Relaxed surfaces of Mo8S16BCl3 (R32)

Miller indices refer to the conventional cell with roughly a = 6.3 Å, c = 47.5 Å. A slab's termination, or an adsorbate's site, needn't be the most stable one. Unless it was free, the lattice is the bulk crystal's, which may come from another functional.

A (0001) slab (1 B, 3 Cl, 8 Mo and 16 S atoms), relaxed in r2SCAN+rVV10 with the first 8 atoms held:
28
Lattice="6.3421 0 0 -3.1711 5.4924 0 0 0 27.2022" pbc="T T F"
Mo 1.586 0.919 12.131
Mo 4.754 0.914 12.131
Mo 0 3.662 12.13
Mo 3.174 3.66 12.131
S 0 0 13.687
S 3.169 0 13.687
S -1.584 2.744 13.687
S 1.586 2.748 13.687
B 0 0 7.246
Cl 4.6 0.01 7.235
Cl 0.88 1.504 7.235
Cl 4.033 3.979 7.235
S 0 0 10.578
S 3.165 0 10.573
S -1.583 2.741 10.573
S 1.589 2.751 10.573
S 1.586 0.915 16.802
S 4.757 0.915 16.802
S 0 3.662 16.802
S 3.171 3.662 16.802
Mo 0 0 18.359
Mo 3.171 0 18.359
Mo -1.586 2.746 18.359
Mo 1.586 2.746 18.359
S 1.586 0.915 19.915
S 4.757 0.915 19.915
S 0 3.662 19.915
S 3.171 3.662 19.915

A (0001) slab (1 B, 3 Cl, 8 Mo and 16 S atoms), relaxed in r2SCAN+rVV10:
28
Lattice="6.3421 0 0 -3.1711 5.4924 0 0 0 27.3749" pbc="T T F"
S 0 0 7.291
S 3.169 0 7.29
S -1.585 2.744 7.29
S 1.587 2.748 7.29
Mo 0.003 1.833 8.847
Mo 3.171 1.831 8.847
Mo -1.585 4.574 8.847
Mo 1.583 4.579 8.847
S 0 0 10.397
S 3.165 0 10.404
S -1.582 2.741 10.404
S 1.589 2.752 10.404
B 0 0 13.687
Cl 4.599 0 13.687
Cl 0.872 1.51 13.687
Cl -2.299 3.983 13.687
S 0 0 16.978
S 3.165 0 16.971
S -1.582 2.741 16.971
S 1.589 2.752 16.971
Mo 1.586 0.919 18.528
Mo 4.754 0.914 18.528
Mo 0 3.662 18.527
Mo 3.174 3.66 18.528
S 0 0 20.084
S 3.169 0 20.085
S -1.584 2.744 20.085
S 1.586 2.748 20.085
